Relaxed crystal structures

TbPdGa (Pnma), relaxed in r2SCAN:
{"group": "Pnma", "cell": {"a": 6.971, "b": 4.464, "c": 7.553}, "sites": [["Tb", "4c", 0.0183, 0.25, 0.6996], ["Pd", "4c", 0.2863, 0.25, 0.4067], ["Ga", "4c", 0.1784, 0.25, 0.0782]]}

AcPdTl (P-62m), relaxed in r2SCAN:
{"group": "P-62m", "cell": {"a": 8.074, "c": 4.233}, "sites": [["Ac", "3f", 0.4109, 0, 0], ["Pd", "1a", 0, 0, 0], ["Pd", "2d", "1/3", "2/3", 0.5], ["Tl", "3g", 0.7524, 0, 0.5]]}

AcPdTl (Pnma), relaxed in r2SCAN:
{"group": "Pnma", "cell": {"a": 7.637, "b": 4.717, "c": 8.812}, "sites": [["Ac", "4c", 0.0382, 0.25, 0.6872], ["Pd", "4c", 0.2554, 0.25, 0.3847], ["Tl", "4c", 0.1488, 0.25, 0.0648]]}

AcPdIn (Pnma), relaxed in r2SCAN:
{"group": "Pnma", "cell": {"a": 7.568, "b": 4.731, "c": 8.68}, "sites": [["Ac", "4c", 0.0442, 0.25, 0.6788], ["Pd", "4c", 0.2642, 0.25, 0.377], ["In", "4c", 0.1378, 0.25, 0.0609]]}

AcPdIn (P-62m), relaxed in PBEsol:
{"group": "P-62m", "cell": {"a": 7.669, "c": 4.402}, "sites": [["Ac", "3f", 0.4169, 0, 0], ["Pd", "1a", 0, 0, 0], ["Pd", "2d", "1/3", "2/3", 0.5], ["In", "3g", 0.7629, 0, 0.5]]}

AcPdTl (P63/mmc), relaxed in r2SCAN:
{"group": "P6_3/mmc", "cell": {"a": 4.888, "c": 7.947}, "sites": [["Ac", "2a", 0, 0, 0], ["Pd", "2c", "1/3", "2/3", 0.25], ["Tl", "2d", "1/3", "2/3", 0.75]]}

PrPdTl (P-62m), relaxed in r2SCAN:
{"group": "P-62m", "cell": {"a": 7.94, "c": 3.95}, "sites": [["Pr", "3f", 0.4061, 0, 0], ["Pd", "1a", 0, 0, 0], ["Pd", "2d", "1/3", "2/3", 0.5], ["Tl", "3g", 0.7391, 0, 0.5]]}
